Relaxed point defects in In3AlN4 (Cm)

Each is one defect in a periodic cell, named by the atoms that it adds and removes. Nearby atoms may have rearranged, and its site needn't be the most stable one. Unless it was free, the lattice is the bulk crystal's, which may come from another functional.

One interstitial Mn atom (Al8In24MnN32, net moment 4 μB), relaxed in r2SCAN with the lattice free:
65
Lattice="12.6386 0.062 0.0173 -9.8845 -7.0237 -5.3544 -9.8173 6.851 -5.2556" pbc="T T T"
N -14.538 -0.076 -10.061
N -17.981 -0.758 -9.807
Al -5.118 -2.03 -8.455
Mn -6.256 0.4 -8.516
Al -11.484 -0.101 -8.366
Al -4.934 2.266 -8.148
In -2.252 -3.521 -7.971
In -8.619 -1.823 -8.003
In -2.333 -0.003 -7.976
In -8.716 1.666 -7.967
N -9.761 -3.573 -7.468
N -3.465 -1.793 -7.514
N -9.792 -0.106 -7.453
N -3.316 1.844 -7.362
N -9.745 3.43 -7.441
N -6.566 -1.705 -7.163
N -12.893 -3.581 -7.108
N -12.949 -0.088 -7.12
N -6.583 1.745 -7.064
N -12.839 3.384 -7.087
In -0.167 -5.242 -5.783
In -6.495 -3.483 -5.838
In -0.196 -1.764 -5.804
In -0.199 1.696 -5.783
In -6.49 -0.035 -5.679
In -6.547 3.481 -5.694
In -0.258 5.142 -5.728
In -3.542 -5.228 -5.299
In 2.825 -3.535 -5.282
In -3.527 -1.746 -5.343
In 2.788 -0.051 -5.266
In -3.498 1.759 -5.211
In 2.781 3.405 -5.247
In -3.541 5.205 -5.213
N 1.782 -5.337 -4.75
N -4.637 -3.473 -4.816
N 1.692 -1.81 -4.817
N 1.675 1.672 -4.774
N -4.597 -0.004 -4.748
N -4.656 3.464 -4.727
N 1.592 5.07 -4.729
N -1.659 -5.209 -4.116
N 4.711 -3.193 -4.137
N -1.687 -1.742 -4.146
N 4.648 0.064 -4.068
N -1.645 1.746 -4.077
N 4.637 3.329 -4.055
N -1.68 5.192 -4.027
Al -1.609 -3.442 -3.111
Al 4.763 -1.582 -3.064
Al -1.602 -0.013 -3.145
Al 4.735 1.718 -3.016
Al -1.571 3.456 -3.026
In -4.963 -3.374 -2.729
In 1.325 -1.758 -2.744
In 1.282 1.742 -2.698
In 7.646 0.082 -2.635
N 0.114 -0.028 -2.342
N 6.442 -1.636 -2.13
N 6.432 1.777 -2.114
N 3.309 -1.715 -1.84
N -2.981 -0.007 -1.782
N 3.264 1.779 -1.76
In 3.312 0.012 -0.504
In -0.179 -0.209 -0.285
